Relaxed surfaces of Ba2AlNbO6 (P63/mmc)

Miller indices refer to the conventional cell with roughly a = 5.7 Å, c = 18.7 Å. A slab's termination, or an adsorbate's site, needn't be the most stable one. Unless it was free, the lattice is the bulk crystal's, which may come from another functional.

A (11-22) slab (16 Al, 32 Ba, 16 Nb and 96 O atoms), relaxed in r2SCAN:
160
Lattice="9.8685 0 0 0 19.4791 0 0 0 28.0991" pbc="T T F"
O 0.607 0.775 7.871
O 4.26 11.61 8.228
O 4.37 8.829 8.541
Ba 5.026 18.434 8.629
O 4.138 3.952 9
O 0.798 13.713 8.967
O 3.45 1.321 9.1
Nb 3.371 10.222 9.063
Nb 1.795 0.412 9.157
O 1.578 11.087 9.271
Ba 6.665 11.339 9.349
Ba 8.204 1.838 9.445
O 4.233 16.085 9.392
O 0.784 6.15 9.475
O 2.284 18.13 9.539
Ba 3.171 13.455 9.716
Al 4.871 2.497 9.77
Al 0.181 12.141 9.752
Ba 1.798 3.785 9.923
O 8.45 13.209 9.948
O 7.23 18.166 9.883
O 6.381 3.685 10.031
O 7.414 8.326 10.208
O 5.818 1.002 10.253
O 2.374 8.551 10.289
Al 4.787 4.701 10.546
Al 0.139 14.377 10.492
Ba 6.664 15.174 10.523
Ba 8.228 5.731 10.568
O 9.088 10.661 10.564
O 0.846 0.952 10.668
O 1.621 15.626 10.741
O 3.331 5.859 10.807
O 4.175 10.628 10.764
Nb 1.624 6.964 10.87
Nb 3.288 16.583 10.943
Ba 4.95 8.094 11.163
O 4.755 18.033 11.192
O 9.171 3.184 11.314
O 5.686 12.946 11.292
Ba 9.829 17.776 11.279
O 4.196 3.147 11.367
O 0.765 12.908 11.361
O 9.828 7.972 11.512
Nb 8.304 9.22 11.547
Nb 6.596 18.927 11.543
O 8.229 0.556 11.82
O 9.02 15.277 11.758
O 6.611 10.31 11.948
O 5.725 5.524 11.975
O 4.132 15.275 12.012
O 0.816 5.444 12.136
Ba 1.697 10.568 12.146
Al 5.029 11.438 12.225
Ba 3.314 0.863 12.271
Al 0.003 1.623 12.33
O 7.333 17.436 12.514
O 1.444 2.791 12.648
O 3.544 12.555 12.625
O 2.434 17.566 12.581
Ba 6.574 2.787 12.729
Ba 8.271 12.469 12.724
Al 0.01 3.997 12.947
O 2.499 7.619 12.905
O 7.318 7.661 12.878
Al 4.946 13.74 13.043
O 5.749 0.173 13.227
O 6.593 14.814 13.229
O 0.751 0.145 13.331
O 8.189 5.049 13.332
Ba 3.203 4.748 13.381
O 9.104 9.841 13.418
Ba 1.725 14.391 13.383
O 4.145 9.819 13.474
Nb 6.568 6.121 13.725
Nb 8.23 15.813 13.697
O 9.08 2.467 13.772
O 5.749 12.205 13.775
O 9.833 17.024 13.871
Ba 4.941 17.016 14.037
Ba 0.007 7.203 14.062
O 4.899 7.195 14.228
O 4.146 2.273 14.327
O 0.815 12.014 14.324
Nb 3.296 8.406 14.402
Nb 1.634 18.098 14.374
O 9.079 14.4 14.625
Ba 6.659 9.828 14.716
O 4.17 14.378 14.681
Ba 8.137 19.471 14.718
O 5.685 4.595 14.768
O 3.255 19.17 14.767
O 0.815 4.567 14.872
O 1.659 9.405 14.87
Al 0.012 10.479 15.056
Al 4.944 0.743 15.153
O 2.383 16.558 15.222
O 7.433 16.6 15.194
Ba 1.64 1.953 15.371
Ba 3.336 11.75 15.375
O 6.378 1.949 15.451
O 7.368 6.653 15.519
O 8.478 11.664 15.474
O 2.399 6.783 15.585
Al 4.938 3.117 15.77
Ba 8.248 3.877 15.828
Al 0.094 12.781 15.874
Ba 6.631 13.651 15.953
O 5.75 18.775 15.963
O 9.067 8.944 16.087
O 0.79 18.695 16.125
O 1.677 13.909 16.151
O 3.295 4.183 16.279
O 4.086 8.942 16.341
Nb 1.662 5.292 16.556
Nb 3.37 14.999 16.552
O 4.894 16.247 16.587
O 9.13 1.593 16.733
O 5.7 11.311 16.739
O 4.237 1.556 16.785
Ba 4.895 6.443 16.821
O 0.752 11.273 16.807
O 9.689 6.186 16.907
Ba 0.016 16.125 16.936
Nb 8.222 7.636 17.156
Nb 6.558 17.255 17.229
O 9.109 13.591 17.335
O 8.265 18.36 17.292
O 5.781 3.788 17.431
O 6.555 8.593 17.358
O 4.154 13.558 17.535
Ba 3.293 18.488 17.531
Al 9.721 0.039 17.553
Ba 1.73 9.045 17.576
Al 5.073 9.842 17.607
O 0.884 3.738 17.846
O 7.308 15.668 17.811
O 2.479 15.893 17.891
O 1.447 1.055 18.068
Ba 6.732 0.955 18.177
O 2.296 6.053 18.216
O 3.516 11.01 18.151
Al 9.805 2.243 18.329
Al 5.115 12.078 18.348
Ba 8.105 10.764 18.383
O 7.218 6.089 18.56
O 5.718 18.069 18.625
Ba 3.269 2.902 18.655
O 9.167 8.134 18.707
Ba 1.731 12.88 18.75
O 6.512 13.132 18.828
Nb 6.73 4.327 18.942
O 8.385 3.419 18.999
Nb 8.305 13.997 19.036
O 9.072 0.788 19.099
O 5.732 10.506 19.132
Ba 0.091 5.785 19.47
O 9.304 15.39 19.558
O 9.194 12.609 19.871
O 5.542 3.965 20.228

A (11-24) slab (20 Al, 40 Ba, 20 Nb and 120 O atoms), relaxed in r2SCAN with the first 80 atoms held:
200
Lattice="9.8685 0 0 0 21.8362 0 0 0 29.056" pbc="T T F"
Ba 3.289 2.678 12.433
Ba 6.579 13.596 12.433
O 9.14 0.341 12.483
O 0.728 11.259 12.483
O 8.233 3.022 12.644
O 2.467 5.715 12.621
O 7.401 5.715 12.621
O 6.57 8.408 12.599
O 1.636 13.94 12.644
O 2.467 16.633 12.621
O 7.401 16.633 12.621
O 3.299 19.326 12.599
O 4.206 0.171 12.76
Ba 1.645 8.752 12.809
O 5.663 11.089 12.76
Ba 8.224 19.67 12.809
Nb 6.579 3.929 13.198
Al 4.934 9.385 13.197
Nb 3.289 14.847 13.198
Al 4.934 20.303 13.197
Ba 0 4.972 13.836
O 4.934 4.972 13.836
O 4.116 7.669 13.807
O 9.051 7.66 13.821
O 3.477 10.431 13.836
Ba 8.224 10.431 13.836
Ba 0 15.89 13.836
O 4.934 15.89 13.836
O 0.818 18.578 13.821
O 5.752 18.587 13.807
Ba 1.645 21.349 13.836
O 6.391 21.349 13.836
O 0.818 2.283 13.852
O 5.752 2.275 13.866
O 4.116 13.193 13.866
O 9.051 13.201 13.852
Al 4.934 0.558 14.476
Nb 3.289 6.015 14.475
Al 4.934 11.476 14.476
Nb 6.579 16.933 14.475
Ba 8.224 1.192 14.864
O 5.663 9.772 14.913
Ba 1.645 12.11 14.864
O 4.206 20.69 14.913
O 1.636 6.921 15.029
O 8.233 17.839 15.029
O 3.299 1.535 15.074
O 2.467 4.228 15.052
O 7.401 4.228 15.052
O 6.57 12.454 15.074
O 2.467 15.146 15.052
O 7.401 15.146 15.052
Ba 6.579 7.265 15.239
O 0.728 9.602 15.19
Ba 3.289 18.183 15.239
O 9.14 20.521 15.19
Nb 1.645 2.442 15.629
Al 0 7.898 15.627
Nb 8.224 13.36 15.629
Al 0 18.816 15.627
O 9.051 6.182 16.237
O 0.818 17.1 16.237
O 0.818 0.788 16.296
O 5.752 0.796 16.282
O 0 3.485 16.267
Ba 4.934 3.485 16.267
O 4.116 6.174 16.251
Ba 3.289 8.944 16.267
O 8.412 8.944 16.267
O 4.116 11.714 16.282
O 9.051 11.706 16.296
O 0 14.403 16.267
Ba 4.934 14.403 16.267
O 5.752 17.092 16.251
O 1.457 19.862 16.267
Ba 6.579 19.862 16.267
Nb 8.224 4.528 16.905
Al 0 9.99 16.906
Nb 1.645 15.446 16.905
Al 0 20.908 16.906
O 3.481 1.14 7.555
O 6.387 12.058 7.555
Al 4.896 1.436 8.423
Al 4.972 12.354 8.423
Ba 1.449 1.983 8.515
O 5.788 3.019 8.542
Ba 8.42 12.901 8.515
O 4.08 13.938 8.542
O 4.059 10.815 8.777
O 5.81 21.734 8.777
O 2.96 7.729 8.907
O 6.909 18.647 8.907
Ba 9.718 8.049 8.978
Ba 0.15 18.967 8.978
O 0.713 5.11 9.084
O 9.073 10.503 9.115
O 9.156 16.028 9.084
O 0.795 21.421 9.115
Nb 3.239 9.335 9.633
Nb 6.63 20.253 9.633
Al 4.757 3.478 9.886
Ba 8.164 4.114 9.914
Al 5.112 14.396 9.886
Ba 1.704 15.032 9.914
O 4.203 1.817 10.101
O 3.385 4.577 10.149
O 5.665 12.735 10.101
O 6.483 15.495 10.149
O 1.582 9.857 10.221
O 8.287 20.775 10.221
O 9.063 1.738 10.339
O 7.576 7.079 10.25
Ba 6.734 10.296 10.337
O 0.806 12.656 10.339
O 2.293 17.997 10.25
Ba 3.134 21.214 10.337
Al -0.001 0.02 10.686
Nb 1.534 5.228 10.729
Al 0.001 10.938 10.686
Nb 8.334 16.147 10.729
O 5.801 3.808 11.298
O 0.295 6.605 11.298
O 4.175 9.099 11.265
O 4.068 14.726 11.298
O 9.573 17.523 11.298
O 5.693 20.017 11.265
O 1.444 1.068 11.359
Ba 4.967 6.483 11.439
O 9.055 9.154 11.425
O 8.425 11.986 11.359
Ba 4.901 17.401 11.439
O 0.813 20.072 11.425
O 0.766 3.728 11.465
O 9.103 14.646 11.465
Ba 6.651 1.002 11.57
Ba 3.218 11.92 11.57
Nb 8.198 7.532 12.031
Nb 1.671 18.45 12.031
Al 9.856 2.03 12.09
Al 0.013 12.948 12.09
Ba 6.528 10.649 17.323
Ba 3.341 21.567 17.323
O 2.472 2.832 17.393
O 7.446 2.781 17.436
O 6.54 5.436 17.362
O 0.737 8.252 17.383
O 2.422 13.699 17.436
O 7.396 13.75 17.393
O 3.328 16.354 17.362
O 9.132 19.17 17.383
O 8.24 0.009 17.471
O 5.665 8.087 17.521
O 1.628 10.927 17.471
O 4.204 19.005 17.521
Ba 1.675 5.741 17.9
Ba 8.193 16.659 17.9
Al 4.917 6.331 18.095
Al 4.951 17.249 18.095
Nb 6.607 0.937 18.225
Nb 3.261 11.855 18.225
O 4.2 4.682 18.582
Ba 8.138 7.453 18.643
O 9.077 10.316 18.615
O 5.669 15.6 18.582
Ba 1.73 18.371 18.643
O 0.791 21.234 18.615
O 8.913 4.789 18.663
O 4.108 10.181 18.729
O 0.956 15.707 18.663
O 5.761 21.099 18.729
O 5.125 2.19 18.812
O 3.517 7.53 18.814
O 4.743 13.108 18.812
O 6.351 18.448 18.814
Ba 9.844 2.059 19.076
Nb 3.235 2.909 19.146
Ba 0.024 12.977 19.076
Nb 6.634 13.828 19.146
Al 5.1 8.467 19.212
Al 4.768 19.386 19.212
O 2.663 1.202 19.566
O 7.205 12.12 19.566
O 5.8 6.729 19.668
O 4.068 17.647 19.668
O 7.512 1.256 19.803
Ba 1.694 9.284 19.78
O 2.357 12.174 19.803
Ba 8.174 20.202 19.78
Ba 6.519 4.241 19.901
O 6.456 9.42 19.942
Ba 3.35 15.159 19.901
O 3.412 20.338 19.942
O 1.967 3.878 19.992
O 7.902 14.796 19.992
Nb 8.242 10.225 20.353
Nb 1.626 21.143 20.353
O 9.168 8.68 20.757
O 0.701 19.598 20.757
O 0.729 0.531 21.299
O 9.139 11.449 21.299

A (11-23) slab (16 Al, 32 Ba, 16 Nb and 96 O atoms), relaxed in r2SCAN with the first 71 atoms held:
160
Lattice="9.8685 0 0 4.9342 20.4942 0 0 0 28.2998" pbc="T T F"
Ba 3.289 0.068 11.959
Al 9.868 13.812 11.997
Ba 4.934 7.277 12.133
O 9.868 7.277 12.133
O 7.401 17.524 12.133
O 12.336 17.524 12.133
Al 9.868 0.742 12.269
Ba 6.579 14.487 12.306
O 5.752 4.609 12.467
O 10.686 4.603 12.481
O 11.504 14.853 12.474
Nb 8.224 8.388 12.643
O 10.597 12.172 12.632
O 1.457 1.857 12.78
Ba 6.579 1.857 12.78
O 5.663 12.036 12.928
Nb 13.158 15.819 12.917
O 6.57 9.354 13.086
O 5.752 19.605 13.079
O 10.686 19.598 13.093
Al 9.868 2.971 13.291
Ba 11.513 9.721 13.254
O 2.467 6.683 13.427
O 7.401 6.683 13.427
O 4.934 16.93 13.427
Ba 9.868 16.93 13.427
Ba 3.289 3.646 13.601
Al 4.934 10.395 13.563
O 8.233 4.012 13.769
O 4.116 14.256 13.776
O 9.051 14.262 13.762
O 9.14 1.33 13.927
Nb 6.579 18.042 13.937
O 3.477 11.51 14.075
Ba 8.224 11.51 14.075
O 4.206 1.195 14.223
Nb 6.579 4.978 14.212
O 4.116 8.764 14.373
O 9.051 8.757 14.387
O 8.233 19.007 14.38
Ba 13.158 19.374 14.548
Al 4.934 12.624 14.586
O 4.934 6.089 14.722
Ba 9.868 6.089 14.722
O 7.401 16.336 14.722
O 12.336 16.336 14.722
Ba 11.513 13.299 14.895
Al 9.868 20.048 14.858
O 5.752 3.415 15.071
O 10.686 3.421 15.056
O 6.57 13.665 15.063
Nb 3.289 7.2 15.232
O 5.663 10.984 15.221
Ba 1.645 0.669 15.369
O 6.391 0.669 15.369
O 10.597 10.848 15.517
Nb 8.224 14.631 15.507
O 11.504 8.166 15.675
O 5.752 18.41 15.682
O 10.686 18.417 15.668
Ba 6.579 8.533 15.843
Al 4.934 1.783 15.88
O 2.467 5.495 16.017
O 7.401 5.495 16.017
Ba 4.934 15.742 16.017
O 9.868 15.742 16.017
Ba 8.224 2.458 16.19
Al 9.868 9.207 16.153
O 3.299 2.824 16.358
O 4.116 13.074 16.351
O 9.051 13.068 16.365
O 0.593 0.376 7.705
Ba 10.03 19.077 8.339
O 9.325 16.716 8.751
O 3.43 0.859 9.013
O 4.242 9.93 8.979
Nb 6.721 20.406 8.954
O 4.148 3.479 9.18
O 7.252 18.638 9.165
Ba 8.221 1.28 9.486
O 12.246 18.595 9.591
Ba 11.415 15.53 9.748
Al 4.89 1.95 9.782
O 6.678 16 9.941
O 10.641 5.578 10.014
O 5.846 0.433 10.133
Ba 1.807 3.193 10.102
O 6.389 3.165 10.218
Nb 3.053 9.537 10.242
Nb 8.242 16.813 10.289
O 11.402 10.617 10.4
O 10.697 13.214 10.386
O 0.831 0.294 10.517
O 2.628 7.769 10.658
Ba 6.681 10.643 10.675
Al 4.798 4.043 10.819
Ba 4.933 17.88 10.77
O 9.792 18.364 10.831
O 7.311 7.869 11.034
Ba 8.194 5.111 11.069
Al 9.939 11.598 11.071
O 3.365 5.145 11.238
O 3.969 15.358 11.178
O 9.151 15.425 11.229
Nb 11.553 19.119 11.322
O 4.201 2.404 11.426
O 8.405 12.593 11.35
O 9.163 2.413 11.536
Nb 1.558 6.152 11.564
Ba 3.192 12.73 11.62
O 9.052 10.011 11.742
O 13.185 20.243 11.693
O 4.099 9.969 11.78
O 4.198 0.142 16.555
Nb 11.472 16.747 16.644
O 9.157 0.099 16.652
Ba 3.23 10.393 16.672
Nb 1.663 3.823 16.925
O 9.012 7.629 16.918
O 8.457 10.466 16.86
O 13.269 17.822 16.903
O 4.05 7.541 17.072
Al 9.984 11.523 17.058
O 7.362 15.244 17.081
Ba 8.266 17.837 17.106
O 12.303 15.078 17.224
O 9.868 4.915 17.312
Al 4.793 18.953 17.315
Ba 4.948 4.822 17.354
O 5.703 2.351 17.657
O 11.382 12.457 17.677
O 10.633 9.718 17.822
Ba 6.632 12.571 17.795
O 0.891 2.176 17.859
Nb 8.201 6.018 17.882
O 5.658 9.668 17.913
O 6.402 19.934 17.885
Nb 3.277 13.427 18.022
Ba 11.658 19.768 18.111
O 10.662 17.385 18.157
Al 9.836 0.569 18.296
O 6.492 7.039 18.338
Ba 11.462 7.345 18.421
Al 5.074 8.101 18.44
O 7.48 4.345 18.469
O 2.416 4.418 18.547
Ba 3.359 1.141 18.669
O 3.966 11.718 18.846
O 4.567 14.395 18.778
O 14.053 19.533 18.926
O 8.462 1.65 18.98
Ba 8.231 9.356 19.269
Nb 6.767 2.373 19.442
O 9.159 6.456 19.448
Al 4.995 10.413 19.481
O 4.172 8.793 19.751
O 5.666 1.039 20.022
Ba 9.659 3.92 20.005
O 6.524 10.948 20.054
O 7.197 3.35 20.883

A (10-12) slab (12 Al, 24 Ba, 12 Nb and 72 O atoms), relaxed in r2SCAN with the first 59 atoms held:
120
Lattice="5.6976 0 0 0 21.0798 0 0 0 30.7253" pbc="T T F"
O 1.432 4.283 12.312
O 4.265 4.283 12.312
O 2.849 20.024 12.26
Al 2.849 2.888 12.499
Al 0 13.428 12.499
Ba 0 20.376 12.457
O 1.587 1.464 12.569
O 4.11 1.464 12.569
O 0 11.663 13.212
Nb 2.849 18.31 13.224
Ba 2.849 11.575 13.378
O 2.849 8.705 13.73
O 1.417 14.058 13.758
O 4.281 14.058 13.758
Ba 0 9.066 13.91
O 0 5.92 14.105
Ba 2.849 5.92 14.105
Ba 0 16.46 14.105
O 2.849 16.46 14.105
Ba 0 2.774 14.3
O 2.849 3.135 14.48
O 1.417 18.862 14.452
O 4.281 18.862 14.452
Ba 2.849 0.265 14.832
O 0 0.177 14.998
Nb 2.849 14.609 14.986
O 1.587 10.376 15.641
O 4.11 10.376 15.641
Al 2.849 8.952 15.711
Al 0 19.491 15.711
Ba 0 12.544 15.753
O 1.432 7.557 15.898
O 4.265 7.557 15.898
O 2.849 12.896 15.95
Nb 0 6.23 16.131
O 1.424 4.765 16.285
O 4.273 4.765 16.285
O 1.424 15.305 16.285
O 4.273 15.305 16.285
Nb 2.849 3.3 16.439
O 0 17.714 16.62
O 1.417 1.973 16.673
O 4.281 1.973 16.673
Ba 2.849 18.066 16.817
Al 0 0.578 16.859
Al 2.849 11.118 16.859
O 1.262 20.234 16.929
O 4.436 20.234 16.929
O 2.849 9.353 17.572
Nb 0 16 17.584
Ba 0 9.265 17.738
O 0 6.395 18.09
O 1.432 11.748 18.118
O 4.265 11.748 18.118
Ba 2.849 6.756 18.27
Ba 0 3.61 18.465
O 2.849 3.61 18.465
O 0 14.15 18.465
Ba 2.849 14.15 18.465
O 0 20.871 7.434
Nb 0 20.504 9.139
O 1.415 16.305 9.549
O 4.282 16.305 9.549
O 0 18.703 9.587
Ba 2.849 18.385 9.712
O 1.475 0.148 10.103
O 4.223 0.148 10.103
Ba 2.849 5.089 10.106
O 0 5.199 10.145
Ba 0 2.494 10.585
O 2.849 2.613 10.637
Nb 0 16.671 10.622
Ba 2.849 14.453 10.783
Al 2.849 0.696 11.284
O 1.246 12.539 11.288
O 4.452 12.539 11.288
O 1.406 9.774 11.528
O 4.291 9.774 11.528
Al 0 11.238 11.459
O 0 15.103 11.711
O 1.504 7.011 11.79
O 4.193 7.011 11.79
Nb 0 5.664 11.937
Nb 2.849 8.61 11.855
O 1.421 17.699 11.984
O 4.277 17.699 11.984
Ba 2.849 0.493 18.603
O 1.464 16.545 18.903
O 4.233 16.545 18.903
O 0 0.805 19.017
Ba 0 19.037 19.227
O 2.849 19.074 19.304
Nb 0 12.436 19.544
Al 0 6.535 19.905
Al 2.849 17.334 19.896
O 1.274 7.902 20.144
O 4.424 7.902 20.144
Ba 2.849 10.728 20.087
O 1.348 5.268 20.355
O 4.35 5.268 20.355
Nb 2.849 3.859 20.499
O 0 10.463 20.47
O 1.384 13.113 20.566
O 4.313 13.113 20.566
O 1.463 2.471 20.721
O 4.235 2.471 20.721
Nb 0 0.853 20.994
Al 0 8.797 21.056
Al 2.849 19.298 21.12
Ba 0 15.776 21.161
O 1.618 17.875 21.192
O 4.079 17.875 21.192
O 1.51 20.716 21.268
O 4.188 20.716 21.268
Ba 2.849 7.088 22.08
Ba 0 4.154 22.412
O 2.849 4.176 22.442
O 0 7.92 22.56
Ba 2.849 1.356 22.811
O 0 1.576 22.786

A (10-10) slab (12 Al, 24 Ba, 12 Nb and 72 O atoms), relaxed in r2SCAN:
120
Lattice="5.6976 0 0 0 18.6272 0 0 0 30.6027" pbc="T T F"
O 5.649 0.321 7.423
O 5.649 8.993 7.423
Ba 5.652 4.657 8.678
Ba 5.642 11.945 8.668
Ba 5.642 15.996 8.668
O 2.799 4.657 8.757
Nb 5.65 1.184 8.958
Nb 5.65 8.129 8.958
O 2.805 11.481 8.988
O 2.805 16.46 8.988
O 1.431 2.259 9.412
O 4.171 2.26 9.411
O 1.431 7.054 9.412
O 4.171 7.053 9.411
O 1.458 13.97 9.579
O 4.137 13.97 9.58
Al 2.801 3.437 10.136
Al 2.801 5.876 10.136
Al 2.797 12.769 10.204
Al 2.797 15.172 10.204
O 5.649 9.464 10.266
O 5.649 18.477 10.266
Ba 2.801 9.48 10.367
Ba 2.801 18.46 10.367
O 1.515 4.657 10.924
O 4.089 4.657 10.921
O 1.338 11.62 11.301
O 4.264 11.62 11.305
O 1.338 16.32 11.301
O 4.264 16.321 11.305
O 2.798 13.97 11.723
Ba 5.648 13.97 11.931
O 2.802 2.287 11.961
Ba 5.65 2.713 12.028
Ba 5.65 6.601 12.028
O 2.802 7.026 11.961
Nb 5.65 10.621 12.128
Nb 5.65 17.32 12.128
O 1.369 0.027 12.812
O 4.237 0.028 12.812
O 1.369 9.287 12.812
O 4.237 9.286 12.812
Nb 2.802 1.231 13.617
Ba 2.801 4.657 13.573
Nb 2.802 8.083 13.617
Ba 2.801 12.058 13.668
Ba 2.801 15.882 13.668
O 5.65 4.657 13.772
O 5.651 11.6 13.774
O 5.651 16.341 13.774
O 1.366 2.307 14.437
O 4.237 2.307 14.438
O 1.366 7.007 14.437
O 4.237 7.007 14.438
O 1.213 13.97 14.633
O 4.39 13.97 14.632
O 2.802 0 15.301
Ba 5.65 0 15.301
Al 5.65 3.431 15.252
Al 5.65 5.882 15.252
O 2.802 9.314 15.301
Ba 5.65 9.314 15.301
Al 5.65 12.745 15.351
Al 5.65 15.196 15.351
O 1.213 4.657 15.97
O 4.39 4.657 15.971
O 1.366 11.62 16.165
O 4.237 11.621 16.165
O 1.366 16.32 16.165
O 4.237 16.32 16.165
O 5.651 2.287 16.829
O 5.651 7.027 16.829
O 5.65 13.97 16.83
Ba 2.801 2.745 16.935
Ba 2.801 6.569 16.935
Nb 2.802 10.545 16.986
Ba 2.801 13.97 17.03
Nb 2.802 17.396 16.986
O 1.369 9.34 17.791
O 4.237 9.342 17.791
O 1.369 18.6 17.791
O 4.237 18.599 17.791
Nb 5.65 1.307 18.475
Nb 5.65 8.006 18.475
O 2.802 11.601 18.642
Ba 5.65 12.026 18.575
Ba 5.65 15.914 18.575
O 2.802 16.34 18.642
Ba 5.648 4.657 18.672
O 2.798 4.657 18.88
O 1.338 2.307 19.301
O 4.264 2.306 19.298
O 1.338 7.007 19.301
O 4.264 7.007 19.298
O 1.515 13.97 19.679
O 4.089 13.97 19.682
Ba 2.801 0.167 20.236
Ba 2.801 9.147 20.236
O 5.649 0.15 20.337
O 5.649 9.163 20.337
Al 2.797 3.456 20.399
Al 2.797 5.858 20.399
Al 2.801 12.751 20.467
Al 2.801 15.19 20.467
O 1.458 4.657 21.024
O 4.137 4.657 21.023
O 1.431 11.573 21.191
O 4.171 11.574 21.192
O 1.431 16.368 21.191
O 4.171 16.367 21.192
O 2.805 2.167 21.615
O 2.805 7.146 21.615
Nb 5.65 10.498 21.645
Nb 5.65 17.443 21.645
O 2.799 13.97 21.846
Ba 5.642 2.631 21.935
Ba 5.642 6.682 21.935
Ba 5.652 13.97 21.925
O 5.649 9.634 23.179
O 5.649 18.306 23.179

A (10-11) slab (12 Al, 24 Ba, 12 Nb and 72 O atoms), relaxed in r2SCAN with the first 52 atoms held:
120
Lattice="5.6976 0 0 2.8488 19.2696 0 0 0 30.5463" pbc="T T F"
O 1.587 3.052 12.4
O 4.11 3.052 12.4
O 2.849 0.527 12.67
Ba 5.698 0.914 12.782
Ba 2.849 7.74 12.888
O 5.698 7.74 12.888
O 4.273 17.374 12.888
O 7.122 17.374 12.888
Ba 5.698 14.565 12.995
O 2.849 14.952 13.107
O 4.11 12.428 13.377
O 7.285 12.428 13.377
Ba 5.698 4.72 13.79
Al 2.849 11.056 13.767
O 2.849 5.112 13.884
Nb 5.698 18.346 13.996
O 4.265 9.739 14.264
O 7.13 9.739 14.264
Al 2.849 13.426 14.395
Nb 5.698 8.5 14.791
Ba 2.849 2.396 14.876
O 5.698 2.348 15.057
O 4.265 19.161 15.068
O 7.13 19.161 15.068
O 1.424 7.108 15.273
O 4.273 7.108 15.273
Ba 2.849 16.743 15.273
O 5.698 16.743 15.273
O 2.849 11.868 15.489
O 4.265 14.324 15.478
O 7.13 14.324 15.478
Ba 5.698 11.82 15.671
Nb 2.849 5.715 15.755
Al 5.698 0.789 16.152
O 1.417 4.476 16.282
O 4.281 4.476 16.282
Nb 5.698 15.14 16.55
O 5.698 9.104 16.662
Al 5.698 3.16 16.78
Ba 2.849 9.496 16.757
O 1.262 1.788 17.17
O 4.436 1.788 17.17
O 2.849 18.533 17.439
Ba 5.698 18.92 17.551
O 2.849 6.476 17.658
Ba 5.698 6.476 17.658
O 4.273 16.111 17.658
O 7.122 16.111 17.658
Ba 2.849 13.301 17.765
O 5.698 13.689 17.877
O 4.436 11.164 18.146
O 6.959 11.164 18.146
O 5.698 0.372 7.754
Ba 5.698 8.918 8.142
O 2.849 8.733 8.274
O 4.469 13.612 8.794
O 6.926 13.612 8.794
Al 5.698 12.321 9.149
Ba 2.849 6.198 9.21
O 5.698 6.3 9.168
O 4.371 10.9 9.351
O 7.024 10.9 9.351
Nb 5.698 0.366 9.492
Al 5.698 14.51 9.762
Nb 2.849 9.808 9.854
Ba 5.698 3.729 10.224
O 1.493 1.21 10.278
O 4.205 1.21 10.278
O 2.849 3.724 10.268
O 2.849 17.956 10.379
O 1.4 8.314 10.491
O 4.297 8.314 10.491
Ba 2.849 13.085 10.632
Ba 5.698 17.933 10.593
O 4.341 15.613 10.737
O 7.054 15.613 10.737
O 5.698 13.036 10.908
Nb 5.698 7.037 10.993
Al 2.849 2.136 11.296
O 1.442 5.725 11.543
O 4.256 5.725 11.543
O 2.849 10.333 11.795
Nb 2.849 16.293 11.764
Al 2.849 4.475 12.026
Ba 5.698 10.748 12.024
Ba 2.849 3.518 18.518
Al 5.698 9.806 18.532
O 5.698 3.835 18.656
Nb 2.849 17.003 18.757
O 1.396 8.446 19.033
O 4.302 8.446 19.033
Al 5.698 12.218 19.225
Ba 5.698 1.106 19.667
O 2.849 1.188 19.688
Nb 2.849 7.237 19.662
O 2.849 15.522 19.925
O 4.319 17.9 19.901
O 7.076 17.9 19.901
Ba 5.698 15.427 20.083
O 1.34 5.877 20.181
O 4.358 5.877 20.181
O 4.331 13.046 20.227
O 7.064 13.046 20.227
Nb 5.698 4.354 20.45
O 5.698 10.507 20.367
Ba 2.849 10.734 20.351
Al 5.698 18.928 20.692
O 1.436 3.226 21.071
O 4.261 3.226 21.071
O 2.849 8.036 21.336
Ba 5.698 8.11 21.318
Al 2.849 1.911 21.388
Nb 2.849 14.011 21.52
O 1.623 0.493 21.816
O 4.075 0.493 21.816
O 4.247 14.967 22.288
O 7.149 14.967 22.288
Ba 2.849 17.827 22.3
Ba 5.698 12.711 22.547
O 2.849 12.427 22.551
